Relaxed structures from a DFT study of Sb on B's site in Al7BN8 (Cm)

They can include metastable forms and reference structures, such as a clean host or a free molecule. Learned potentials proposed many of the starting structures, and made any amorphous part.

A periodic cell (Al42B5N48Sb, charge +2), relaxed in HSE06:
96
Lattice="9.7657 0 0.0055 4.8829 -9.1373 0.0027 -0.0177 0 -10.5579" pbc="T T T"
Al 5.006 -6.08 -10.546
N 12.904 -6.097 -10.539
Al 9.889 -3.058 -10.543
N 8.022 -3.041 -10.542
N 3.118 0 -10.511
Al 5.006 -0.001 -10.547
Al 7.359 -7.577 -9.759
Al 2.477 -1.561 -9.762
N 10.384 -7.583 -9.673
Al 12.249 -7.589 -9.691
Al 2.486 -4.627 -9.652
N 5.501 -1.555 -9.676
Al 7.367 -1.549 -9.695
N 5.488 -7.636 -9.622
N 10.372 -4.593 -9.623
N 5.49 -4.545 -9.626
Al 7.369 -4.511 -9.649
N 10.372 -1.502 -9.62
Al 4.825 -7.544 -7.894
N 8.019 -7.494 -7.936
Al 9.966 -7.55 -7.895
Al 4.948 -4.596 -7.859
Al 9.83 -4.543 -7.856
N 3.136 -1.645 -7.938
Al 5.084 -1.589 -7.898
Al 9.709 -1.595 -7.892
N 12.71 -7.492 -7.804
N 3.035 -4.759 -7.798
N 7.918 -4.379 -7.794
N 7.828 -1.645 -7.808
N 5.538 -6.116 -6.998
N 10.594 -6.054 -6.99
B 12.206 -6.084 -6.986
Al 7.366 -5.96 -6.971
Al 2.484 -3.178 -6.974
N 5.712 -3.084 -6.993
B 7.323 -3.054 -6.988
N 10.421 -3.021 -6.995
N 0.555 -0.001 -7.011
Sb 2.537 0 -7.021
N 5.428 0 -6.988
Al 7.329 0 -6.974
N 12.747 -6.094 -5.405
N 7.865 -3.044 -5.407
Al 4.876 -6.096 -5.273
N 8.004 -6.103 -5.259
N 3.122 -3.035 -5.261
Al 9.759 -3.042 -5.271
Al 9.891 -6.078 -5.241
Al 5.008 -3.06 -5.243
Al 0.004 0 -5.176
Al 4.99 0 -5.177
N 7.926 0 -5.238
N 3.068 -0.001 -5.123
N 5.491 -7.601 -4.351
N 5.498 -4.607 -4.36
Al 7.379 -4.59 -4.359
Al 2.496 -4.548 -4.361
N 10.381 -4.531 -4.358
N 10.389 -7.605 -4.328
Al 12.256 -7.62 -4.334
Al 2.481 -1.626 -4.251
N 5.507 -1.533 -4.33
Al 7.373 -1.518 -4.336
N 10.373 -1.536 -4.349
Al 7.364 -7.512 -4.248
Al 4.957 -7.624 -2.556
Al 4.966 -4.562 -2.58
Al 9.849 -4.576 -2.578
Al 4.974 -1.549 -2.553
Al 9.84 -1.514 -2.553
N 12.813 -7.747 -2.506
Al 9.856 -7.59 -2.55
N 7.935 -7.462 -2.464
N 7.93 -4.696 -2.528
N 3.048 -4.441 -2.53
N 3.052 -1.675 -2.467
N 7.931 -1.391 -2.509
N 5.723 -6.089 -1.735
B 7.353 -6.061 -1.715
N 10.444 -6.076 -1.71
Al 12.279 -6.087 -1.703
B 2.47 -3.076 -1.717
N 5.562 -3.061 -1.713
Al 7.397 -3.051 -1.706
N 10.606 -3.048 -1.732
N 0.679 0 -1.71
Al 2.515 0 -1.698
N 5.716 0 -1.74
B 7.348 0 -1.726
N 7.873 -6.045 -0.15
N 2.991 -3.093 -0.153
N 7.881 0 -0.137
Al 9.775 -6.072 -0.01
Al 4.893 -3.066 -0.012
Al 0.007 0 -0.002

A periodic cell (Al42B5N48Sb, charge +1, net moment 1 μB), relaxed in HSE06:
96
Lattice="9.7657 0 0.0055 4.8829 -9.1373 0.0027 -0.0177 0 -10.5579" pbc="T T T"
Al 5.009 -6.08 -10.541
N 12.907 -6.095 -10.538
Al 9.892 -3.058 -10.538
N 8.025 -3.043 -10.54
Al 0.003 0 -10.55
N 3.119 0 -10.503
Al 5.009 0 -10.545
Al 7.37 -7.558 -9.745
N 10.402 -7.584 -9.686
Al 12.259 -7.59 -9.687
Al 2.488 -1.58 -9.748
N 5.52 -1.553 -9.69
Al 7.377 -1.548 -9.69
N 5.49 -7.631 -9.616
Al 2.488 -4.626 -9.645
N 10.371 -4.596 -9.619
N 5.489 -4.542 -9.622
Al 7.371 -4.511 -9.641
N 10.373 -1.506 -9.614
N 8.076 -7.31 -8.006
N 3.196 -1.832 -8.011
Al 4.825 -7.549 -7.878
Al 9.958 -7.531 -7.906
Al 4.941 -4.591 -7.852
Al 5.076 -1.608 -7.909
Al 9.709 -1.588 -7.876
N 12.707 -7.494 -7.803
N 3.033 -4.797 -7.791
Al 9.825 -4.547 -7.849
N 7.915 -4.342 -7.786
N 7.824 -1.643 -7.807
Sb 2.545 -0.001 -7.088
N 5.352 -9.136 -6.99
N 5.537 -6.108 -6.991
N 10.606 -6.052 -6.982
B 12.209 -6.094 -6.99
Al 7.37 -5.932 -6.975
Al 2.488 -3.207 -6.979
N 5.724 -3.087 -6.986
B 7.327 -3.045 -6.993
N 10.421 -3.029 -6.989
N 5.425 -0.001 -7.003
Al 7.33 0 -6.971
N 12.75 -6.101 -5.395
N 7.868 -3.037 -5.398
Al 4.877 -6.097 -5.268
N 7.999 -6.093 -5.253
N 3.117 -3.044 -5.256
Al 9.76 -3.041 -5.266
Al 9.885 -6.081 -5.244
Al 5.002 -3.057 -5.247
Al -0.003 0 -5.177
Al 4.962 0 -5.189
N 7.91 0 -5.224
N 3.059 0 -5.088
Al 2.496 -4.554 -4.362
N 5.498 -4.602 -4.358
Al 7.379 -4.584 -4.359
N 10.381 -4.535 -4.355
N 5.482 -7.599 -4.341
N 10.384 -7.606 -4.328
Al 12.249 -7.621 -4.33
Al 7.362 -7.524 -4.258
Al 2.479 -1.613 -4.261
N 5.501 -1.532 -4.331
Al 7.366 -1.517 -4.332
N 10.366 -1.538 -4.339
Al 4.955 -7.623 -2.552
Al 9.85 -7.589 -2.552
Al 4.964 -4.564 -2.58
Al 9.846 -4.574 -2.578
Al 4.967 -1.549 -2.555
N 12.809 -7.749 -2.501
N 7.93 -7.454 -2.462
N 7.929 -4.689 -2.531
N 3.047 -4.449 -2.534
N 3.047 -1.683 -2.466
Al 9.839 -1.514 -2.549
N 7.928 -1.389 -2.503
N 5.719 -6.087 -1.733
B 7.357 -6.062 -1.715
N 10.444 -6.075 -1.712
Al 12.28 -6.087 -1.7
B 2.475 -3.076 -1.718
N 5.561 -3.062 -1.715
Al 7.397 -3.05 -1.703
N 10.602 -3.05 -1.731
N 0.68 0 -1.706
Al 2.517 0 -1.692
N 5.715 0 -1.741
B 7.352 0 -1.721
N 7.871 -6.035 -0.171
N 2.989 -3.103 -0.175
N 7.893 0 -0.136
Al 9.773 -6.075 -0.008
Al 4.891 -3.063 -0.011

A periodic cell (Al42B5N48Sb), relaxed in HSE06:
96
Lattice="9.7657 0 0.0055 4.8829 -9.1373 0.0027 -0.0177 0 -10.5579" pbc="T T T"
Al 4.912 -9.121 -10.535
Al 9.91 -9.127 -10.536
Al 5.012 -6.064 -10.526
N 12.908 -6.069 -10.526
Al 4.843 -3.029 -10.517
N 8.059 -3.038 -10.534
Al 9.928 -3.044 -10.54
N 3.133 -0.012 -10.483
Al 7.378 -7.569 -9.713
N 10.387 -7.567 -9.669
Al 12.254 -7.568 -9.672
Al 2.538 -1.641 -9.746
N 5.606 -1.516 -9.721
Al 7.431 -1.529 -9.689
N 5.496 -7.614 -9.604
Al 2.54 -4.558 -9.613
N 10.408 -4.574 -9.614
N 5.501 -4.532 -9.619
Al 7.378 -4.495 -9.624
N 10.41 -1.492 -9.603
N 3.457 -2.431 -8.363
Al 5.081 -1.684 -7.962
Al 9.914 -7.57 -7.888
Al 4.809 -7.507 -7.865
N 8.009 -7.387 -7.925
Al 4.878 -4.518 -7.862
Al 9.748 -1.551 -7.86
N 12.686 -7.534 -7.796
Al 9.858 -4.543 -7.844
N 7.951 -4.355 -7.778
N 7.869 -1.649 -7.799
N 2.989 -4.92 -7.743
Sb 2.514 -0.054 -7.087
N 5.334 -9.061 -6.969
N 5.516 -6.055 -6.994
N 10.57 -6.089 -6.975
B 12.189 -6.146 -6.993
Al 7.35 -5.929 -6.964
Al 2.528 -3.245 -7.038
N 5.795 -3.091 -6.965
B 7.36 -3.054 -6.981
N 10.457 -3.008 -6.992
N 5.402 -0.053 -7.016
Al 7.317 -0.031 -6.97
N 12.743 -6.118 -5.375
N 7.901 -3.028 -5.374
Al 4.87 -6.074 -5.268
N 3.131 -3.023 -5.293
Al 5.02 -3.042 -5.256
Al 9.787 -3.023 -5.269
Al 4.87 -9.104 -5.171
Al 9.829 -9.136 -5.195
N 12.781 -9.133 -5.213
N 7.989 -6.072 -5.236
Al 9.872 -6.078 -5.239
N 7.931 -9.079 -5.081
Al 2.504 -4.545 -4.392
N 10.388 -4.528 -4.363
N 5.475 -7.572 -4.326
N 10.375 -7.604 -4.324
Al 12.24 -7.619 -4.317
N 5.502 -4.583 -4.347
Al 7.382 -4.566 -4.345
Al 2.492 -1.58 -4.295
N 5.504 -1.521 -4.324
Al 7.37 -1.51 -4.323
N 10.374 -1.51 -4.349
Al 7.355 -7.501 -4.242
Al 9.848 -4.563 -2.584
Al 4.967 -4.543 -2.569
N 3.05 -4.45 -2.576
Al 9.847 -1.498 -2.557
N 12.813 -7.737 -2.488
Al 4.959 -7.607 -2.538
Al 9.851 -7.578 -2.545
N 7.932 -4.68 -2.514
N 3.053 -1.658 -2.505
Al 4.973 -1.541 -2.546
N 7.935 -1.376 -2.494
N 7.932 -7.44 -2.441
B 2.48 -3.075 -1.763
N 10.593 -3.038 -1.757
N 5.575 -9.126 -1.698
N 10.605 -9.119 -1.735
B 12.249 -9.116 -1.709
N 5.723 -6.073 -1.718
B 7.362 -6.056 -1.693
N 10.448 -6.06 -1.708
Al 12.286 -6.063 -1.693
N 5.561 -3.048 -1.688
Al 7.397 -3.037 -1.682
Al 2.529 -0.001 -1.68
N 2.972 -3.105 -0.301
N 12.805 -9.108 -0.13
N 7.885 -6.033 -0.138
Al 9.792 -6.05 0.005

A periodic cell (Al42B5N48Sb, charge -1, net moment 1 μB), relaxed in HSE06:
96
Lattice="9.7657 0 0.0055 4.8829 -9.1373 0.0027 -0.0177 0 -10.5579" pbc="T T T"
Al 4.906 -9.122 -10.55
Al 9.912 -9.124 -10.549
Al 5.008 -6.057 -10.528
Al 9.763 -6.059 -10.549
N 12.901 -6.061 -10.518
Al 4.819 -3.015 -10.5
N 8.044 -3.046 -10.532
N 3.15 -0.006 -10.545
Al 7.376 -7.597 -9.712
N 10.391 -7.571 -9.667
Al 12.253 -7.565 -9.669
Al 2.52 -1.586 -9.709
N 5.604 -1.506 -9.714
Al 7.429 -1.53 -9.69
N 5.485 -7.612 -9.62
N 10.398 -4.579 -9.615
Al 2.532 -4.543 -9.606
N 5.492 -4.526 -9.617
Al 7.37 -4.503 -9.619
N 10.368 -1.506 -9.635
N 3.48 -2.452 -8.366
Al 9.912 -7.575 -7.88
Al 4.809 -7.511 -7.874
N 8.029 -7.365 -7.947
Al 4.868 -4.507 -7.861
Al 5.092 -1.673 -7.945
Al 9.73 -1.554 -7.881
N 12.686 -7.527 -7.797
Al 9.856 -4.547 -7.844
N 7.949 -4.359 -7.772
N 7.857 -1.657 -7.8
N 2.982 -4.916 -7.738
Sb 2.477 -0.111 -7.256
N 5.296 -9.074 -6.999
N 5.516 -6.053 -7.002
N 10.575 -6.087 -6.973
B 12.189 -6.143 -6.99
Al 7.355 -5.948 -6.963
Al 2.537 -3.233 -7.025
N 5.797 -3.094 -6.958
B 7.361 -3.06 -6.979
N 10.46 -3.005 -7.003
N 5.42 -0.049 -7.001
Al 7.33 -0.028 -6.96
N 12.752 -6.116 -5.376
N 7.911 -3.031 -5.377
Al 4.878 -6.074 -5.273
N 3.138 -3.038 -5.28
Al 9.795 -3.023 -5.274
Al 4.908 -9.106 -5.189
Al 9.798 -9.135 -5.171
N 12.808 -9.134 -5.209
N 7.993 -6.069 -5.233
Al 9.875 -6.083 -5.238
Al 5.024 -3.04 -5.249
N 7.988 -9.082 -4.874
Al 2.508 -4.55 -4.383
N 10.391 -4.529 -4.365
N 10.375 -1.519 -4.351
N 5.475 -7.566 -4.329
N 10.405 -7.592 -4.323
Al 12.258 -7.621 -4.319
N 5.506 -4.583 -4.343
Al 7.386 -4.566 -4.345
Al 2.503 -1.569 -4.295
N 5.53 -1.531 -4.321
Al 7.385 -1.508 -4.325
Al 7.365 -7.509 -4.233
Al 9.84 -7.577 -2.558
Al 9.845 -4.565 -2.586
N 3.05 -4.462 -2.565
Al 4.964 -4.54 -2.564
Al 4.961 -1.543 -2.555
Al 9.852 -1.502 -2.563
N 12.819 -7.736 -2.485
Al 4.964 -7.601 -2.544
N 7.931 -4.665 -2.513
N 3.042 -1.701 -2.492
N 7.94 -1.376 -2.491
N 7.923 -7.397 -2.425
N 10.585 -3.045 -1.761
N 5.578 -9.124 -1.713
N 10.609 -9.118 -1.746
B 12.248 -9.115 -1.715
N 5.718 -6.066 -1.716
B 7.364 -6.055 -1.684
N 10.444 -6.063 -1.705
Al 12.283 -6.067 -1.688
B 2.479 -3.065 -1.75
N 5.551 -3.043 -1.677
Al 7.388 -3.032 -1.681
Al 2.538 -0.001 -1.724
N 2.951 -3.09 -0.281
N 12.799 -9.106 -0.135
N 7.876 -6.033 -0.13
Al 9.934 -3.055 0.006

A periodic cell (Al42B5N48Sb, charge -2), relaxed in HSE06:
96
Lattice="9.7657 0 0.0055 4.8829 -9.1373 0.0027 -0.0177 0 -10.5579" pbc="T T T"
Al 4.989 -6.057 -10.542
N 12.882 -6.085 -10.525
Al 4.804 -3.014 -10.511
N 8.024 -3.046 -10.536
Al 7.37 -7.614 -9.771
N 5.475 -7.617 -9.652
N 10.382 -7.592 -9.683
Al 12.239 -7.591 -9.687
Al 2.518 -1.545 -9.665
N 5.589 -1.502 -9.714
Al 7.416 -1.53 -9.699
N 10.355 -1.516 -9.66
Al 2.499 -4.578 -9.617
N 10.37 -4.601 -9.624
N 5.475 -4.526 -9.627
Al 7.354 -4.504 -9.623
N 3.486 -2.426 -8.316
N 8.03 -7.302 -8.039
Al 9.895 -7.578 -7.893
Al 4.784 -7.506 -7.91
Al 4.85 -4.488 -7.876
Al 9.84 -4.55 -7.854
Al 5.091 -1.657 -7.932
Al 9.724 -1.545 -7.909
N 12.66 -7.525 -7.812
N 2.966 -4.915 -7.752
N 7.939 -4.35 -7.778
N 7.84 -1.656 -7.808
Sb 2.45 -0.026 -7.25
N 5.226 -9.069 -7.046
N 5.504 -6.052 -7.031
N 10.566 -6.086 -6.989
B 12.177 -6.145 -7.01
Al 7.347 -5.953 -6.99
Al 2.527 -3.235 -7.023
N 5.799 -3.097 -6.965
B 7.358 -3.061 -6.99
N 10.453 -3.001 -7.023
N 5.392 -0.038 -6.964
Al 7.319 -0.026 -6.954
N 12.761 -6.122 -5.394
N 7.922 -3.046 -5.392
Al 4.884 -6.086 -5.296
N 7.993 -6.099 -5.257
Al 9.88 -6.09 -5.253
Al 5.029 -3.056 -5.259
N 3.137 -3.048 -5.279
Al 9.8 -3.031 -5.29
Al 4.915 -9.116 -5.225
N 7.932 -0.008 -5.213
Al 4.886 -0.012 -5.098
N 5.49 -7.582 -4.361
Al 2.511 -4.57 -4.379
N 5.508 -4.602 -4.356
Al 7.39 -4.58 -4.358
N 10.391 -4.536 -4.376
N 10.388 -1.526 -4.374
N 10.436 -7.574 -4.341
Al 12.27 -7.627 -4.329
N 5.566 -1.575 -4.333
Al 7.4 -1.526 -4.332
N 8.191 -9.132 -4.156
Al 7.375 -7.52 -4.208
Al 2.509 -1.617 -4.231
Al 4.98 -7.607 -2.564
Al 9.782 -7.605 -2.6
Al 9.834 -4.585 -2.592
N 3.046 -4.529 -2.565
Al 4.951 -4.542 -2.572
Al 4.907 -1.544 -2.592
Al 9.865 -1.519 -2.573
N 12.831 -7.758 -2.497
N 7.923 -4.624 -2.533
N 7.951 -1.38 -2.5
N 7.885 -7.279 -2.396
N 3.005 -1.861 -2.433
Al 2.588 -0.015 -1.887
N 5.606 -9.134 -1.758
N 10.606 -9.131 -1.771
N 10.563 -3.077 -1.754
B 12.25 -9.129 -1.741
N 5.692 -6.055 -1.724
N 10.426 -6.096 -1.721
Al 12.266 -6.111 -1.699
B 7.352 -6.03 -1.68
B 2.465 -3.099 -1.704
N 5.534 -3.037 -1.688
Al 7.372 -3.019 -1.691
N 12.806 -9.119 -0.152
N 2.933 -3.122 -0.226
N 7.856 -6.01 -0.138
N 3.155 -0.015 -0.076
Al 4.942 -9.133 -0.033
Al 9.909 -9.135 -0.024
Al 9.757 -6.079 -0.009
Al 9.916 -3.067 0.002

A periodic cell (Al42B5N48Sb, charge -3, net moment 1 μB), relaxed in HSE06:
96
Lattice="9.7657 0 0.0055 4.8829 -9.1373 0.0027 -0.0177 0 -10.5579" pbc="T T T"
Al 5.002 -6.059 -10.541
Al 9.722 -6.102 -10.543
N 12.894 -6.077 -10.52
N 8.025 -3.055 -10.529
Al 9.901 -3.078 -10.546
Al 4.793 -3.017 -10.493
Al 7.389 -7.605 -9.75
N 10.438 -7.613 -9.71
Al 12.273 -7.595 -9.688
Al 2.522 -1.543 -9.676
N 5.59 -1.503 -9.717
Al 7.414 -1.537 -9.694
N 5.482 -7.623 -9.65
Al 2.502 -4.572 -9.598
N 10.368 -4.612 -9.617
N 5.485 -4.531 -9.625
Al 7.368 -4.533 -9.61
N 10.366 -1.52 -9.648
N 3.49 -2.438 -8.364
N 8.201 -7.029 -8.213
Al 9.922 -7.551 -7.92
Al 4.806 -7.529 -7.898
Al 4.856 -4.492 -7.873
Al 5.068 -1.637 -7.934
Al 9.715 -1.579 -7.897
N 12.676 -7.518 -7.809
Al 9.806 -4.593 -7.849
N 7.912 -4.31 -7.755
N 7.822 -1.651 -7.811
N 2.978 -4.895 -7.736
Sb 2.379 -0.001 -7.12
N 5.133 -9.119 -7.03
N 5.513 -6.061 -7.029
N 10.607 -6.086 -6.972
B 12.192 -6.13 -7
Al 7.366 -5.973 -7.011
Al 2.517 -3.179 -7.031
N 5.777 -3.082 -6.964
B 7.342 -3.049 -6.999
N 10.429 -3.043 -7.021
N 5.384 -0.025 -6.963
Al 7.327 -0.019 -6.953
N 12.776 -6.125 -5.38
N 7.913 -3.034 -5.383
Al 4.893 -6.092 -5.295
N 8.004 -6.079 -5.261
Al 9.886 -6.089 -5.256
N 3.137 -3.064 -5.275
Al 5.022 -3.06 -5.259
Al 9.79 -3.042 -5.289
Al 4.889 -9.131 -5.214
N 7.906 -0.008 -5.194
Al 4.898 -0.01 -5.095
N 5.483 -7.594 -4.36
Al 2.51 -4.576 -4.38
N 5.508 -4.605 -4.355
Al 7.389 -4.574 -4.365
N 10.392 -4.54 -4.365
N 10.376 -1.536 -4.365
N 10.437 -7.568 -4.336
Al 12.269 -7.622 -4.317
Al 7.378 -7.54 -4.266
Al 2.505 -1.613 -4.262
N 5.56 -1.583 -4.33
Al 7.391 -1.531 -4.321
N 3.341 -0.004 -4.102
Al 4.984 -7.609 -2.563
Al 9.767 -7.608 -2.603
Al 9.824 -4.593 -2.585
N 3.038 -4.537 -2.564
Al 4.942 -4.543 -2.571
Al 4.888 -1.544 -2.594
Al 9.865 -1.528 -2.566
N 12.832 -7.762 -2.487
N 7.916 -4.614 -2.544
N 7.949 -1.384 -2.492
N 7.871 -7.27 -2.431
N 2.988 -1.878 -2.446
Al 2.595 -0.012 -1.912
N 0.728 -0.002 -1.762
N 5.725 0 -1.779
B 12.254 -9.136 -1.737
N 5.679 -6.054 -1.732
N 10.418 -6.103 -1.711
Al 12.26 -6.114 -1.687
B 7.35 -6.027 -1.701
B 2.458 -3.111 -1.712
N 10.552 -3.086 -1.747
N 5.525 -3.037 -1.682
Al 7.366 -3.023 -1.682
N 12.824 -9.132 -0.152
N 7.842 -6.009 -0.193
N 2.924 -3.128 -0.238
N 3.157 -0.013 -0.083
Al 0.073 -0.002 -0.032
Al 5.034 0 -0.032

A periodic cell (Al42B5N48Sb, charge -4), relaxed in HSE06:
96
Lattice="9.7657 0 0.0055 4.8829 -9.1373 0.0027 -0.0177 0 -10.5579" pbc="T T T"
Al 5.021 -6.057 -10.531
Al 9.676 -6.115 -10.462
N 12.91 -6.071 -10.5
N 8.027 -3.07 -10.502
Al 9.903 -3.083 -10.527
Al 4.796 -3.026 -10.47
Al 7.411 -7.587 -9.702
N 10.474 -7.636 -9.702
Al 12.296 -7.594 -9.67
Al 2.528 -1.553 -9.702
N 5.591 -1.505 -9.706
Al 7.414 -1.546 -9.673
N 5.496 -7.621 -9.634
Al 2.51 -4.559 -9.573
Al 7.396 -4.584 -9.566
N 10.382 -4.602 -9.601
N 5.501 -4.537 -9.607
N 10.378 -1.519 -9.63
N 8.372 -6.664 -8.414
N 3.487 -2.466 -8.407
Al 4.835 -7.542 -7.875
Al 9.912 -7.521 -7.925
Al 9.746 -4.651 -7.851
Al 4.866 -4.488 -7.857
Al 5.032 -1.619 -7.929
Al 9.719 -1.596 -7.873
N 12.697 -7.506 -7.794
N 7.816 -1.629 -7.798
N 2.991 -4.882 -7.711
N 7.874 -4.253 -7.702
Sb 7.232 -9.129 -7.033
N 5.527 -6.059 -7.022
B 12.206 -6.116 -6.981
Al 7.387 -6.006 -7.025
Al 2.502 -3.135 -7.027
N 10.407 -3.079 -7.017
B 7.323 -3.02 -6.98
N 0.229 0 -7.019
N 5.362 -0.002 -6.955
N 10.634 -6.091 -6.945
N 5.751 -3.049 -6.948
Al 7.323 0 -6.943
N 12.787 -6.121 -5.353
N 7.903 -3.013 -5.354
Al 4.901 -6.091 -5.29
N 8.017 -6.062 -5.261
N 3.134 -3.075 -5.264
Al 9.783 -3.047 -5.285
Al 9.893 -6.085 -5.243
Al 5.011 -3.053 -5.245
Al -0.005 0 -5.21
N 7.892 0.001 -5.177
Al 4.898 0.001 -5.077
N 5.479 -7.598 -4.356
Al 2.505 -4.57 -4.367
Al 7.387 -4.566 -4.366
N 10.362 -1.539 -4.353
N 10.439 -7.561 -4.312
Al 12.27 -7.614 -4.297
Al 7.382 -7.541 -4.297
N 5.505 -4.6 -4.348
N 10.389 -4.539 -4.344
Al 2.498 -1.596 -4.299
N 5.557 -1.576 -4.316
Al 7.387 -1.521 -4.299
N 3.354 0 -4.056
Al 4.984 -7.608 -2.559
Al 9.757 -7.595 -2.581
Al 9.817 -4.603 -2.561
N 3.027 -4.538 -2.55
Al 4.933 -4.536 -2.564
Al 4.873 -1.543 -2.586
Al 9.867 -1.531 -2.555
N 12.83 -7.756 -2.467
N 7.858 -7.258 -2.453
N 7.909 -4.6 -2.547
N 2.974 -1.88 -2.455
N 7.947 -1.381 -2.468
Al 7.479 -9.136 -1.921
N 0.727 -0.001 -1.752
N 5.723 -0.002 -1.768
N 5.657 -6.051 -1.738
N 10.4 -6.104 -1.663
Al 12.243 -6.111 -1.654
B 7.339 -6.02 -1.718
B 2.455 -3.116 -1.718
N 10.542 -3.087 -1.734
N 5.519 -3.033 -1.669
Al 7.361 -3.027 -1.657
B 7.371 -0.001 -1.723
N 7.81 -6.008 -0.253
N 2.928 -3.129 -0.251
N 3.161 -0.002 -0.076
N 7.957 -0.001 -0.139
Al 0.088 -0.001 -0.015
Al 5.043 -0.002 -0.021

A periodic cell (Al42B5N48Sb, charge +2), relaxed in DD-RSH-CAM:
96
Lattice="9.7657 0 0.0055 4.8829 -9.1373 0.0027 -0.0177 0 -10.5579" pbc="T T T"
Al 5.002 -6.08 -10.546
N 12.901 -6.097 -10.538
Al 9.885 -3.058 -10.543
N 8.018 -3.041 -10.541
N 3.117 0 -10.511
Al 5.006 0 -10.546
Al 7.356 -7.579 -9.76
Al 2.473 -1.559 -9.763
N 10.383 -7.583 -9.671
Al 12.248 -7.588 -9.691
Al 2.482 -4.628 -9.654
Al 7.365 -4.51 -9.652
N 5.5 -1.554 -9.674
Al 7.365 -1.55 -9.694
N 5.486 -7.635 -9.624
N 10.37 -4.593 -9.624
N 5.487 -4.545 -9.627
N 10.369 -1.503 -9.622
Al 9.968 -7.552 -7.894
Al 4.829 -7.54 -7.894
N 8.021 -7.492 -7.939
Al 4.949 -4.597 -7.859
Al 9.831 -4.542 -7.856
N 3.138 -1.647 -7.941
Al 5.085 -1.586 -7.897
Al 9.712 -1.598 -7.892
N 12.715 -7.493 -7.805
N 3.035 -4.752 -7.8
N 7.917 -4.386 -7.797
N 7.833 -1.644 -7.808
N 5.539 -6.114 -6.996
N 10.594 -6.054 -6.992
B 12.207 -6.082 -6.987
Al 7.366 -5.963 -6.968
Al 2.483 -3.175 -6.971
N 5.712 -3.083 -6.995
B 7.324 -3.058 -6.989
N 10.422 -3.024 -6.994
N 0.549 0 -7.011
Sb 2.534 -0.001 -7.017
N 5.434 0 -6.988
Al 7.331 0 -6.974
N 12.749 -6.094 -5.403
N 7.867 -3.045 -5.406
Al 4.877 -6.094 -5.272
N 8.004 -6.101 -5.256
N 3.122 -3.037 -5.259
Al 9.76 -3.044 -5.269
Al 9.891 -6.08 -5.241
Al 5.008 -3.058 -5.244
Al 0.007 0 -5.175
Al 4.992 0 -5.179
N 7.93 0 -5.239
N 3.073 0 -5.117
N 5.499 -4.604 -4.36
Al 7.379 -4.59 -4.358
Al 2.496 -4.549 -4.361
N 10.382 -4.534 -4.358
N 5.49 -7.6 -4.35
N 10.39 -7.605 -4.328
Al 12.255 -7.621 -4.336
Al 2.48 -1.626 -4.252
N 5.508 -1.532 -4.33
Al 7.373 -1.517 -4.339
N 10.373 -1.537 -4.347
Al 7.363 -7.512 -4.249
Al 4.956 -7.624 -2.555
Al 4.967 -4.562 -2.581
Al 9.849 -4.576 -2.578
Al 4.974 -1.549 -2.553
Al 9.839 -1.514 -2.553
N 12.812 -7.744 -2.509
Al 9.857 -7.589 -2.55
N 7.936 -7.466 -2.467
N 7.93 -4.696 -2.527
N 3.048 -4.442 -2.53
N 3.052 -1.672 -2.47
N 7.93 -1.394 -2.512
N 5.721 -6.089 -1.734
B 7.352 -6.064 -1.713
N 10.445 -6.076 -1.712
Al 12.279 -6.086 -1.702
B 2.47 -3.074 -1.716
N 5.562 -3.061 -1.715
Al 7.396 -3.051 -1.705
N 10.604 -3.048 -1.731
N 0.678 0 -1.711
Al 2.512 0 -1.695
N 5.716 0 -1.738
B 7.349 0 -1.725
N 2.993 -3.091 -0.15
N 7.875 -6.048 -0.147
N 7.881 0 -0.134
Al 9.776 -6.073 -0.012
Al 4.894 -3.065 -0.015
Al 0.006 0 -0.004
